Relaxed surfaces of Li3Al3Zn2Be2S10 (P1)

Miller indices refer to the conventional cell with roughly a = 7.5 Å, b = 6.1 Å, c = 16.2 Å, alpha = 90.0°, beta = 96.3°, gamma = 90.0°. A slab's termination, or an adsorbate's site, needn't be the most stable one. Unless it was free, the lattice is the bulk crystal's, which may come from another functional.

A (102) slab (12 Al, 8 Be, 12 Li, 40 S and 8 Zn atoms), relaxed in r2SCAN with the first 28 atoms held:
80
Lattice="6.1019 0 0 -0.0427 23.1986 0 0 0 24.6958" pbc="T T F"
S 2.274 3.773 10.669
Al 0.025 3.74 10.752
S 5.157 19.174 10.86
Be 3.024 19.255 10.875
S 5.429 5.839 11.202
S 2.115 13.583 11.235
Li 3.039 5.921 11.264
Be -0.019 13.612 11.307
S 5.433 15.615 11.761
S 2.137 0.219 11.896
Be 0.007 0.275 11.936
Li 3.022 15.699 11.864
S 2.397 9.913 12.248
Li -0.003 10.048 12.297
Li 3.06 2.348 12.448
S 5.475 2.298 12.381
Zn 3.034 12.129 12.816
S 5.377 12.272 12.791
S 2.375 19.778 12.865
Li 6.064 19.884 12.951
S 5.358 22.127 13.42
S 2.375 6.399 13.509
Li 6.074 6.386 13.46
Zn 3.017 21.978 13.466
Al 3.058 8.514 13.911
Zn -0.03 16.276 13.946
S 5.307 8.557 13.976
S 2.314 16.256 14.082
S 2.458 4.463 7.021
Li 0.123 4.751 7.216
S 5.408 6.93 7.509
S 2.458 14.367 7.637
Li 0.114 14.605 7.83
Zn 3.307 6.313 7.982
S 5.406 16.791 8.145
S 2.476 0.918 8.177
Li 0.121 1.012 8.327
Zn 3.295 16.213 8.606
Al 3.033 3.067 8.651
S 5.317 3.122 8.748
S 2.37 10.82 8.775
Al 2.994 12.94 9.242
Zn 0.199 10.976 9.301
S 5.295 13.008 9.426
S 2.371 20.673 9.415
Al 6.088 7.302 9.569
S 2.252 7.533 9.656
Zn 0.209 20.847 9.938
Al 2.98 22.801 9.902
S 5.276 22.852 10.063
S 5.166 9.286 10.237
Be 3.037 9.423 10.228
Al -0.032 17.18 10.207
S 2.241 17.376 10.306
Zn 6.089 2.899 14.6
Al 3.004 18.388 14.578
S 5.282 18.351 14.646
S 2.337 2.947 14.657
Al 6.03 12.778 14.911
S 2.235 12.914 14.898
Be 3.232 14.683 14.921
S 5.3 4.989 15.291
Al 3.021 5.061 15.25
Be 3.232 1.361 15.526
S 5.153 14.773 15.495
Al 6.003 22.634 15.541
S 2.21 22.773 15.54
S 2.254 9.226 15.884
Al 6.074 9.193 16.002
S 5.153 1.418 16.131
Be 0.193 19.421 16.089
Li 3.141 11.326 16.419
S 5.494 11.322 16.522
S 2.088 18.948 16.499
Be 0.223 6.086 16.729
Li 3.097 21.013 16.964
S 5.463 21.027 16.962
S 2.094 5.528 17.19
Li 3.135 7.61 17.465
S 5.509 7.728 17.576

A (001) slab (6 Al, 4 Be, 6 Li, 20 S and 4 Zn atoms), relaxed in r2SCAN with the first 16 atoms held:
40
Lattice="6.1019 0 0 -0.0171 7.5261 0 0 0 28.2911" pbc="T T F"
S 2.123 3.706 11.381
Be 6.092 3.777 11.412
Zn 6.098 0.001 11.467
S 2.339 0.081 11.578
S 5.385 3.841 13.41
Zn 3.042 3.755 13.528
Be 3.046 0.013 13.576
S 5.16 7.466 13.606
S 2.241 5.768 14.46
Li 0.006 1.896 14.596
Al 6.081 5.65 14.56
S 2.406 1.765 14.655
S 5.42 5.63 16.726
Li 3.03 5.732 16.713
Al 3.066 1.909 16.822
S 5.316 1.985 16.84
S 5.507 3.827 6.967
S 5.226 7.479 7.18
Zn 3.406 3.776 7.621
Be 3.347 7.486 7.729
S 2.279 5.752 8.022
Al 6.06 5.645 8.105
Li 6.087 1.898 8.193
S 2.428 1.754 8.28
S 5.476 5.538 10.335
Li 3.05 5.664 10.372
Al 3.06 1.89 10.472
S 5.317 2.009 10.521
Al 0.04 3.803 17.809
S 2.281 3.775 17.776
Li -0.001 0.071 17.965
S 2.417 0.12 18.021
S 5.494 3.834 20.005
Li 3.041 3.9 20.117
Al 3.019 0.242 20.244
S 5.345 0.301 20.315
Be 0.327 2.038 20.603
Zn 0.347 5.847 20.695
S 2.177 2.023 21.259
S 2.466 5.883 21.276

A (100) slab (12 Al, 8 Be, 12 Li, 40 S and 8 Zn atoms), relaxed in r2SCAN with the first 32 atoms held:
80
Lattice="6.1019 0 0 -0.0085 16.1707 0 0 0 28.5298" pbc="T T F"
Al 0.001 0.922 11.586
S 2.264 1.019 11.705
S 5.45 14.925 11.688
Li 3.039 14.922 11.822
Al 6.089 10.748 12.235
S 2.25 10.86 12.343
S 5.429 8.592 12.439
Li 3.039 8.615 12.538
Zn 0.006 4.185 13.137
S 2.35 4.113 13.216
S 5.183 2.054 13.297
Be 3.05 2.106 13.361
Zn 6.089 14.019 13.784
S 5.168 11.884 13.944
S 2.331 13.916 13.875
Be 3.038 11.922 14.014
Li 6.074 7.553 14.516
S 2.375 7.531 14.562
Al 3.04 5.403 14.936
S 5.305 5.332 15.027
S 2.4 1.221 15.219
Li 6.09 1.247 15.353
Al 3.033 15.246 15.554
S 5.297 15.169 15.682
S 2.397 11.029 15.867
Li -0.003 11.101 15.991
Al 3.058 8.888 16.234
S 5.307 8.878 16.311
S 2.12 4.626 16.827
Be 6.092 4.644 16.894
Zn 3.042 2.514 17.097
S 5.384 2.658 17.158
S 2.49 6.868 6.959
Li 0.124 6.579 7.2
S 5.315 4.431 7.496
S 2.489 0.507 7.723
Al 3.292 5.061 7.893
Li 0.123 0.353 7.971
S 5.344 14.312 8.162
S 2.47 10.339 8.308
Li 0.122 10.35 8.544
Al 3.281 14.843 8.525
Al 3.049 8.261 8.699
S 5.331 8.116 8.772
S 2.105 3.856 9.29
Be 6.045 3.902 9.388
Zn 3.068 1.748 9.595
S 5.416 1.886 9.673
S 2.121 13.654 9.963
Be 6.067 13.705 10.019
Zn 3.057 11.497 10.202
S 5.401 11.704 10.322
S 2.287 7.35 10.634
Al 0.032 7.315 10.714
S 5.464 5.156 11.05
Li 3.033 5.12 11.165
S 2.129 14.505 17.485
Be 6.092 14.457 17.513
Zn 3.035 12.357 17.7
S 5.38 12.47 17.82
S 2.261 8.161 18.205
Al 0.003 8.098 18.264
S 5.435 5.922 18.491
Li 3.005 5.911 18.721
Al 6.064 1.714 19.1
S 5.425 15.707 19.139
S 2.248 1.809 19.192
Li 3.007 15.706 19.479
Al 6.024 11.482 19.765
S 2.225 11.631 19.816
S 5.481 9.319 20.048
Li 3.105 9.423 20.024
Zn 0.308 4.717 20.21
Be 3.181 3.276 20.325
S 5.153 2.881 20.796
S 2.399 5.001 20.852
Zn 0.285 14.5 20.878
Be 3.153 13.068 20.984
S 5.121 12.677 21.452
S 2.362 14.764 21.566

A (10-2) slab (12 Al, 8 Be, 12 Li, 40 S and 8 Zn atoms), relaxed in r2SCAN with the first 29 atoms held:
80
Lattice="6.1019 0 0 0.0257 20.9272 0 0 0 25.8573" pbc="T T F"
Be 6.092 0.86 10.765
Zn 3.051 10.464 11.082
S 2.375 4.545 11.202
Li 6.074 4.594 11.185
S 5.394 10.499 11.223
Al 3.05 14.04 11.629
S 5.315 13.895 11.664
Al 6.089 8.458 11.878
S 2.25 8.459 12.032
S 5.191 17.736 12.184
Be 3.059 17.727 12.266
S 2.132 12.145 12.418
Be 6.101 12.076 12.453
S 5.458 0.562 12.815
Li 3.042 0.498 12.869
S 2.409 15.779 12.93
Li 6.098 15.701 13.043
Al 3.058 4.297 13.34
S 5.307 4.235 13.387
S 2.359 19.233 13.6
Zn 6.117 19.339 13.596
S 5.168 8.029 13.884
Be 3.038 8.005 13.96
Al 0.008 2.29 14.136
S 2.257 2.375 14.163
S 5.45 11.767 14.483
S 2.397 6.056 14.616
Li 3.039 11.67 14.575
Li 6.099 6.017 14.754
S 5.536 5.391 7.015
Li 3.202 5.201 7.117
S 5.391 9.094 7.342
S 2.392 3.095 7.757
S 5.184 12.896 7.913
Al 3.356 9.1 8.047
Zn 0.27 3.649 8.159
Al 6.088 7.142 8.24
S 2.283 7.207 8.175
Be 3.409 12.751 8.648
S 5.556 16.589 8.65
Li 3.224 16.409 8.824
S 2.387 10.892 8.85
Li 6.034 10.958 8.859
Zn 5.988 14.442 9.39
S 2.331 14.27 9.497
S 5.466 20.221 9.486
Al 3.047 2.828 9.843
S 5.314 2.671 9.947
Zn 3.295 20.066 9.992
Al 6.08 18.118 10.134
S 2.28 18.081 10.321
S 5.43 6.875 10.402
Li 3.002 6.728 10.496
S 2.127 0.947 10.696
Zn 3.039 15.416 15.18
S 2.341 9.474 15.283
Zn 6.107 9.684 15.259
S 5.385 15.376 15.295
S 5.311 18.824 15.747
Al 2.981 18.985 15.809
Al 6.094 13.34 16.038
Be 0.197 17.058 15.958
S 2.267 13.379 16.087
S 5.427 1.983 16.291
Li 2.97 1.806 16.454
S 2.114 17.017 16.544
Zn 2.964 5.633 16.886
Li 0.194 20.628 17.034
S 5.354 5.655 17.088
Al 0.345 3.722 17.155
S 2.497 20.595 17.161
S 5.314 9.092 17.428
Al 3.002 9.236 17.44
Be 3.277 12.484 17.637
Be 0.219 7.356 17.665
S 2.334 3.667 17.902
S 5.173 12.982 18.006
S 2.13 7.321 18.259
Li 0.094 10.997 18.677
S 2.459 10.969 18.688
